Relaxed surfaces of Sr3Ni6As2P4 (Immm)

Miller indices refer to the conventional cell with roughly a = 4.0 Å, b = 10.8 Å, c = 12.0 Å. A slab's termination, or an adsorbate's site, needn't be the most stable one. Unless it was free, the lattice is the bulk crystal's, which may come from another functional.

A (010) slab with H added as an adsorbate (8 As, 1 H, 24 Ni, 16 P and 12 Sr atoms), relaxed in r2SCAN with the first 33 atoms held:
61
Lattice="7.8778 0 0 0 11.8491 0 0 0 26.5207" pbc="T T F"
Sr 0 3.791 6.824
Sr 0 8.058 6.824
Sr 3.939 0 6.906
As 1.941 5.925 7.96
As 5.937 5.925 7.96
P 1.978 1.936 8.17
P 5.9 1.936 8.17
P 1.978 9.914 8.17
P 5.9 9.914 8.17
Ni 1.895 0 9.235
Ni 5.982 0 9.235
Ni 3.939 2.118 9.235
Ni 3.939 5.925 9.164
Ni 3.939 9.731 9.235
Ni 0 2.02 9.265
Ni 1.977 3.881 9.264
Ni 5.901 3.881 9.264
Ni 0 5.925 9.315
Ni 1.977 7.968 9.264
Ni 5.901 7.968 9.264
Ni 0 9.829 9.265
P 0 3.973 10.301
P 3.939 4.041 10.319
P 3.939 7.808 10.319
P 0 7.876 10.301
As 3.939 0 10.382
As 0 0 10.574
Sr 1.991 2.086 12.01
Sr 5.887 2.086 12.01
Sr 1.989 5.925 12.01
Sr 5.889 5.925 12.01
Sr 1.991 9.763 12.01
Sr 5.887 9.763 12.01
As 0 0 13.503
As 3.939 -0.001 13.699
P 0 3.964 13.729
P 3.939 3.995 13.698
P 0 7.885 13.728
P 3.939 7.853 13.698
Ni 0 5.925 14.702
Ni 3.939 5.924 14.742
Ni 1.891 0 14.846
Ni 5.987 0 14.846
Ni 0 2.035 14.814
Ni 3.939 2.106 14.837
Ni 1.972 3.859 14.758
Ni 5.906 3.859 14.758
Ni 1.972 7.989 14.757
Ni 5.906 7.989 14.757
Ni 3.939 9.741 14.836
Ni 0 9.814 14.813
P 1.97 1.949 15.902
P 5.908 1.949 15.902
As 1.984 5.924 15.949
As 5.894 5.924 15.949
P 1.97 9.9 15.901
P 5.908 9.9 15.901
Sr 3.939 11.848 17.167
Sr 0 3.965 17.353
Sr 0 7.884 17.353
H 0 5.924 18.764

A (010) slab with H added as an adsorbate (8 As, 1 H, 24 Ni, 16 P and 12 Sr atoms), relaxed in r2SCAN with the first 33 atoms held:
61
Lattice="7.8778 0 0 0 11.8491 0 0 0 26.5207" pbc="T T F"
Sr 0 3.791 6.824
Sr 0 8.058 6.824
Sr 3.939 0 6.906
As 1.941 5.925 7.96
As 5.937 5.925 7.96
P 1.978 1.936 8.17
P 5.9 1.936 8.17
P 1.978 9.914 8.17
P 5.9 9.914 8.17
Ni 1.895 0 9.235
Ni 5.982 0 9.235
Ni 3.939 2.118 9.235
Ni 3.939 5.925 9.164
Ni 3.939 9.731 9.235
Ni 0 2.02 9.265
Ni 1.977 3.881 9.264
Ni 5.901 3.881 9.264
Ni 0 5.925 9.315
Ni 1.977 7.968 9.264
Ni 5.901 7.968 9.264
Ni 0 9.829 9.265
P 0 3.973 10.301
P 3.939 4.041 10.319
P 3.939 7.808 10.319
P 0 7.876 10.301
As 3.939 0 10.382
As 0 0 10.574
Sr 1.991 2.086 12.01
Sr 5.887 2.086 12.01
Sr 1.989 5.925 12.01
Sr 5.889 5.925 12.01
Sr 1.991 9.763 12.01
Sr 5.887 9.763 12.01
As 0.003 0.004 13.443
As 3.932 0.008 13.62
P 0 3.977 13.736
P 3.944 4.041 13.72
P 3.934 7.804 13.689
P 0.01 7.871 13.694
Ni 7.866 5.934 14.713
Ni 5.985 0.036 14.789
Ni 7.874 2.021 14.769
Ni 3.948 2.111 14.796
Ni 1.979 3.873 14.763
Ni 5.904 3.888 14.775
Ni 1.973 7.961 14.762
Ni 5.904 7.977 14.752
Ni 3.931 9.721 14.788
Ni 0.002 9.82 14.758
Ni 1.898 11.842 14.791
Ni 3.943 5.931 14.865
P 1.978 1.931 15.85
P 5.899 9.933 15.804
P 5.9 1.945 15.877
P 1.978 9.91 15.857
As 1.939 5.915 16.057
As 5.935 5.942 16.074
Sr 3.92 0.011 17.138
Sr 0.004 3.791 17.211
Sr 0.021 8.055 17.214
H 5.916 9.916 17.338

A (010) slab (8 As, 24 Ni, 16 P and 12 Sr atoms), relaxed in r2SCAN with the first 33 atoms held:
60
Lattice="7.8778 0 0 0 11.8491 0 0 0 26.5207" pbc="T T F"
Sr 0 3.791 6.824
Sr 0 8.058 6.824
Sr 3.939 0 6.906
As 1.941 5.925 7.96
As 5.937 5.925 7.96
P 1.978 1.936 8.17
P 5.9 1.936 8.17
P 1.978 9.914 8.17
P 5.9 9.914 8.17
Ni 1.895 0 9.235
Ni 5.982 0 9.235
Ni 3.939 2.118 9.235
Ni 3.939 5.925 9.164
Ni 3.939 9.731 9.235
Ni 0 2.02 9.265
Ni 1.977 3.881 9.264
Ni 5.901 3.881 9.264
Ni 0 5.925 9.315
Ni 1.977 7.968 9.264
Ni 5.901 7.968 9.264
Ni 0 9.829 9.265
P 0 3.973 10.301
P 3.939 4.041 10.319
P 3.939 7.808 10.319
P 0 7.876 10.301
As 3.939 0 10.382
As 0 0 10.574
Sr 1.991 2.086 12.01
Sr 5.887 2.086 12.01
Sr 1.989 5.925 12.01
Sr 5.889 5.925 12.01
Sr 1.991 9.763 12.01
Sr 5.887 9.763 12.01
As 0 0 13.45
As 3.939 0 13.646
P 0 3.972 13.722
P 3.939 4.04 13.703
P 3.939 7.809 13.703
P 0 7.878 13.722
Ni 0 5.925 14.705
Ni 1.893 0 14.79
Ni 5.985 0 14.79
Ni 0 2.017 14.758
Ni 3.939 2.117 14.788
Ni 1.977 3.881 14.76
Ni 5.901 3.881 14.76
Ni 1.977 7.968 14.76
Ni 5.901 7.968 14.76
Ni 3.939 9.732 14.788
Ni 0 9.832 14.758
Ni 3.939 5.925 14.855
P 1.978 1.935 15.85
P 5.9 1.935 15.85
P 1.978 9.915 15.85
P 5.9 9.915 15.85
As 1.939 5.925 16.06
As 5.938 5.925 16.06
Sr 3.939 0 17.121
Sr 0 3.785 17.205
Sr 0 8.064 17.205
